Relaxed structures from a DFT study of these cases:
- the sublimation Ti2(C3H9NSi)2(C5H4Me)2Cl2(s) → Ti2(C3H9NSi)2(C5H4Me)2Cl2(g) (C3H9NSi has SMILES C[Si](C)(C)[N-2]); molecular crystal, 4 formula units per primitive cell
- the sublimation 1/2 Ti2(C3H9NSi)2(C5H4Me)2Cl2(s) → TiC9ClH16NSi(g) (C3H9NSi has SMILES C[Si](C)(C)[N-2]); molecular crystal, 4 formula units per primitive cell
- solid Ti2(C3H9NSi)2(C5H4Me)2Cl2 (C3H9NSi has SMILES C[Si](C)(C)[N-2]); molecular crystal, 4 formula units per primitive cell
- gaseous Ti2(C3H9NSi)2(C5H4Me)2Cl2 (C3H9NSi has SMILES C[Si](C)(C)[N-2]); 4 formula units per primitive cell
- gaseous TiC9ClH16NSi, the monomer of Ti2(C3H9NSi)2(C5H4Me)2Cl2 (C3H9NSi has SMILES C[Si](C)(C)[N-2]); 4 formula units per primitive cell

They can include metastable forms, forms that only their symmetry keeps from distorting, and reference structures, such as a clean host or a free molecule. Many lattices were held, and may come from another functional.

The crystal (TiC9ClH16NSi), relaxed in rev-vdW-DF2 with the lattice free:
{"group": "P-42_1c", "cell": {"a": 13.366, "c": 13.512}, "sites": [["C", "8e", 0.0146, 0.7809, 0.4347], ["C", "8e", 0.0159, 0.6559, 0.5532], ["C", "8e", 0.0195, 0.1367, 0.3677], ["C", "8e", 0.0459, 0.2755, 0.5007], ["C", "8e", 0.0554, 0.7877, 0.8094], ["C", "8e", 0.0661, 0.2145, 0.0021], ["C", "8e", 0.1144, 0.7451, 0.4455], ["C", "8e", 0.1157, 0.6696, 0.5194], ["C", "8e", 0.1664, 0.262, 0.8036], ["Cl", "8e", 0.0255, 0.6578, 0.2277], ["H", "8e", 0.0029, 0.7872, 0.0466], ["H", "8e", 0.0088, 0.3982, 0.6084], ["H", "8e", 0.0377, 0.8681, 0.8023], ["H", "8e", 0.0451, 0.9026, 0.3353], ["H", "8e", 0.0643, 0.7564, 0.7344], ["H", "8e", 0.0648, 0.0818, 0.4091], ["H", "8e", 0.0657, 0.1647, 0.3063], ["H", "8e", 0.0901, 0.1363, 0.9903], ["H", "8e", 0.1235, 0.2518, 0.0476], ["H", "8e", 0.1265, 0.2678, 0.5086], ["H", "8e", 0.1279, 0.7818, 0.8476], ["H", "8e", 0.128, 0.6806, 0.0452], ["H", "8e", 0.159, 0.3, 0.7315], ["H", "8e", 0.1776, 0.7702, 0.401], ["H", "8e", 0.1815, 0.1819, 0.7902], ["H", "8e", 0.2069, 0.2672, 0.3409], ["N", "8e", 0.0193, 0.4046, 0.8919], ["Si", "8e", 0.0484, 0.2766, 0.8782], ["Ti", "8e", 0.0207, 0.602, 0.3879]]}

A free molecule (18 C, 2 Cl, 32 H, 2 N, 2 Si and 2 Ti atoms), relaxed in rev-vdW-DF2:
58
pbc="F F F"
H 1.632 3.67 4.274
H 2.781 2.926 3.135
H 1.971 1.921 4.355
H -1.917 -3.43 -4.354
H -1.436 -4.057 -2.759
H -0.204 -3.405 -3.861
H 2.351 3.563 -2.781
H 0.784 2.782 -3.07
H 1.087 3.631 -1.533
H 4.106 0.864 -0.006
H 3.421 2.453 0.383
H 4.501 2.278 -1.022
H 2.105 0.125 -3.741
H 3.227 -0.661 -2.606
H 3.726 0.812 -3.485
H -3.944 -2.225 2.335
H -3.488 -0.51 2.313
H -3.769 -1.378 0.783
H -0.319 -4.045 1.066
H -1.776 -3.835 0.077
H -1.922 -4.445 1.744
H -1.037 -1.023 4.04
H 0.195 -2.214 3.564
H -1.407 -2.76 4.134
H -1.022 2.806 -0.148
H -2.316 1.402 1.76
H -2.812 0.416 -0.925
H -1.049 1.424 -2.702
H 1.36 3.58 0.867
H -0.705 1.285 3.934
H -2.935 -2.257 -1.308
H -0.061 -0.641 -4.149
Cl 2.296 -0.257 2.345
Cl 1.255 -2.727 -1.351
N 1.009 0.536 -0.67
N -0.593 -0.886 0.787
C 1.833 2.769 3.67
C -1.234 -3.272 -3.502
C 1.545 2.986 -2.299
C 3.698 1.787 -0.447
C 2.88 0.314 -2.982
C -3.346 -1.472 1.795
C -1.375 -3.738 1.098
C -0.883 -1.992 3.541
C -0.658 2.603 0.857
C -1.336 1.863 1.86
C -2.262 -0.15 -1.675
C -1.332 0.379 -2.607
C 0.598 3.005 1.39
C -0.491 1.804 3.001
C -2.322 -1.557 -1.873
C -0.816 -0.705 -3.367
C 0.705 2.523 2.721
C -1.437 -1.908 -2.926
Si 2.251 1.393 -1.579
Si -1.535 -1.994 1.779
Ti 0.541 0.588 1.18
Ti -0.118 -0.943 -1.061

A free molecule (18 C, 2 Cl, 32 H, 2 N, 2 Si and 2 Ti atoms), relaxed in rev-vdW-DF2:
58
pbc="F F F"
H -1.82 -3.711 -4.162
H -0.956 -4.239 -2.698
H -0.095 -3.318 -3.948
H 1.445 3.908 4.129
H 2.562 3.395 2.84
H 2.115 2.256 4.128
H -3.005 -2.966 2.85
H -2.915 -1.195 2.784
H -3.246 -2.127 1.302
H 0.666 -4.031 0.987
H -0.937 -4.117 0.232
H -0.705 -4.741 1.884
H -0.167 -1.208 4.119
H 1.187 -2.125 3.422
H -0.163 -2.984 4.214
H 1.146 3.943 -3.016
H -0.262 2.864 -3.067
H 0.11 3.774 -1.581
H 3.807 1.681 -0.589
H 2.879 3.097 -0.059
H 3.747 3.142 -1.613
H 1.466 0.526 -4.004
H 2.876 -0.009 -3.06
H 2.935 1.528 -3.967
H -2.952 -0.203 -0.458
H -1.734 1.193 -2.422
H -1.544 2.565 0.058
H -2.279 0.916 2.065
H -2.567 -2.832 -0.952
H -0.574 -0.586 -4.101
H 0.753 3.785 0.79
H -0.409 1.102 4.014
Cl 1.55 -2.425 -1.605
Cl 2.627 0.231 1.976
N -0.273 -0.988 0.841
N 0.773 0.726 -0.796
C -1.055 -3.419 -3.423
C 1.735 3.062 3.484
C -2.663 -2.117 2.236
C -0.413 -3.94 1.184
C 0.097 -2.126 3.572
C 0.557 3.223 -2.423
C 3.158 2.498 -0.939
C 2.289 0.873 -3.36
C -2.417 -0.624 -1.307
C -1.774 0.11 -2.339
C -1.019 2.429 1.002
C -1.404 1.56 2.056
C -2.21 -2.007 -1.566
C -1.167 -0.825 -3.221
C 0.192 3.067 1.386
C -0.423 1.66 3.079
C -1.446 -2.14 -2.755
C 0.563 2.604 2.676
Si -0.808 -2.263 1.932
Si 1.669 1.811 -1.855
Ti -0.086 -0.95 -1.058
Ti 0.583 0.689 1.103

A free molecule (18 C, 2 Cl, 32 H, 2 N, 2 Si and 2 Ti atoms), relaxed in rev-vdW-DF2:
58
pbc="F F F"
H -3.07 3.779 3.202
H -2.668 3.989 1.482
H -1.384 4.083 2.71
H 2.244 -3.663 -3.977
H 3.287 -2.617 -2.98
H 2.217 -1.895 -4.199
H -3.679 1.105 -3.211
H -2.829 -0.437 -2.978
H -3.628 0.356 -1.599
H -0.988 3.791 -1.293
H -2.62 3.279 -0.802
H -2.325 3.804 -2.475
H -0.136 0.62 -4.105
H 0.513 2.164 -3.522
H -0.977 2.139 -4.506
H 2.414 -2.938 3.499
H 0.703 -2.666 3.112
H 1.785 -3.401 1.904
H 4.166 -0.004 0.863
H 3.894 -1.693 0.396
H 4.643 -1.32 1.972
H 1.372 0.221 4.154
H 2.439 1.29 3.206
H 3.131 -0.03 4.185
H -2.518 -1.021 1.118
H -0.869 -0.903 3.253
H -0.267 -3.053 0.554
H -1.905 -1.992 -1.311
H -3.36 1.487 0.584
H -0.645 1.693 3.981
H 2.159 -3.418 -0.588
H -0.487 -1.709 -3.594
Cl 0.823 2.992 1.145
Cl 2.585 0.255 -1.994
N -0.549 0.694 -0.887
N 1.005 -0.344 0.908
C -2.312 3.563 2.431
C 2.296 -2.695 -3.45
C -3.041 0.538 -2.513
C -1.889 3.253 -1.625
C -0.418 1.61 -3.716
C 1.722 -2.638 2.695
C 3.878 -0.994 1.247
C 2.284 0.252 3.538
C -2.25 -0.124 1.674
C -1.382 -0.061 2.796
C -0.006 -2.837 -0.479
C -0.867 -2.279 -1.458
C -2.688 1.199 1.39
C -1.272 1.299 3.183
C 1.269 -3.027 -1.08
C -0.119 -2.128 -2.658
C -2.092 2.087 2.323
C 1.202 -2.604 -2.435
Si -1.461 1.502 -2.157
Si 2.194 -0.922 2.072
Ti -0.311 1.03 0.974
Ti 0.787 -0.66 -0.958

A free molecule (9 C, 1 Cl, 16 H, 1 N, 1 Si and 1 Ti atoms), relaxed in rev-vdW-DF2:
29
pbc="F F F"
H 2.973 -4.103 -1.892
H 2.241 -4.276 -0.28
H 3.627 -3.189 -0.511
H -2.947 2.837 -0.41
H -1.593 2.185 -1.364
H -2.851 1.09 -0.733
H -1.868 1.239 3.444
H -3.013 0.477 2.316
H -3.135 2.221 2.661
H 0.421 3.537 0.606
H 0.34 3.188 2.349
H -0.927 4.177 1.578
H -1.216 -0.948 -1.823
H 0.885 0.692 -2.199
H -0.254 -3.367 -1.065
H 3.143 -0.715 -1.673
Cl 1.997 -1.867 2.052
N -0.159 0.414 0.888
C 2.7 -3.557 -0.974
C -2.252 1.986 -0.503
C -2.427 1.389 2.507
C -0.264 3.308 1.437
C -0.169 -1.218 -1.717
C 0.936 -0.355 -1.912
C 0.343 -2.488 -1.31
C 2.124 -1.099 -1.629
C 1.766 -2.434 -1.293
Si -1.257 1.75 1.081
Ti 0.838 -0.874 0.369

A free molecule (9 C, 1 Cl, 16 H, 1 N, 1 Si and 1 Ti atoms), relaxed in rev-vdW-DF2:
29
pbc="F F F"
H 3.383 -2.778 3.172
H 4.019 -1.328 2.359
H 3.69 -2.798 1.419
H -1.682 3.514 -2.631
H -0.46 3.628 -1.338
H -0.018 2.938 -2.917
H -2.212 -0.761 -2.662
H -1.131 0.129 -3.762
H -2.792 0.711 -3.481
H -2.334 2.048 0.59
H -2.961 0.448 0.119
H -3.564 1.915 -0.688
H -0.731 0.351 2.265
H -1.242 -1.897 0.874
H 1.871 0.282 3.026
H 1.044 -3.351 0.776
Cl 3.323 -0.335 -0.767
N 0.087 0.517 -0.855
C 3.328 -2.176 2.25
C -0.823 3.002 -2.168
C -1.917 0.245 -3
C -2.665 1.438 -0.265
C -0.025 -0.452 2.068
C -0.294 -1.633 1.336
C 1.348 -0.49 2.461
C 0.915 -2.394 1.282
C 1.927 -1.71 2.012
Si -1.303 1.289 -1.56
Ti 1.218 -0.354 0.086

A free molecule (9 C, 1 Cl, 16 H, 1 N, 1 Si and 1 Ti atoms), relaxed in rev-vdW-DF2:
29
pbc="F F F"
H -2.278 -3.413 -3.519
H -0.932 -2.409 -4.107
H -2.513 -1.668 -3.786
H 3.165 2.916 1.84
H 3.426 1.644 0.619
H 2.634 3.169 0.156
H -1.119 2.614 2.199
H -0.28 3.782 1.149
H 0.259 3.548 2.832
H 1.937 -0.402 2.436
H 0.276 -0.07 2.99
H 1.64 0.857 3.657
H 0.652 -2.21 0.67
H -1.779 -1.174 1.184
H 0.727 -2.886 -1.955
H -3.203 -1.209 -1.124
Cl -0.443 0.84 -3.292
N 0.389 0.922 -0.051
C -1.798 -2.424 -3.431
C 2.723 2.421 0.959
C -0.133 3.031 1.941
C 1.242 0.397 2.738
C -0.162 -2.108 -0.043
C -1.439 -1.561 0.226
C -0.125 -2.455 -1.429
C -2.185 -1.577 -0.993
C -1.39 -2.166 -2.015
Si 1.045 1.68 1.371
Ti -0.334 -0.091 -1.223
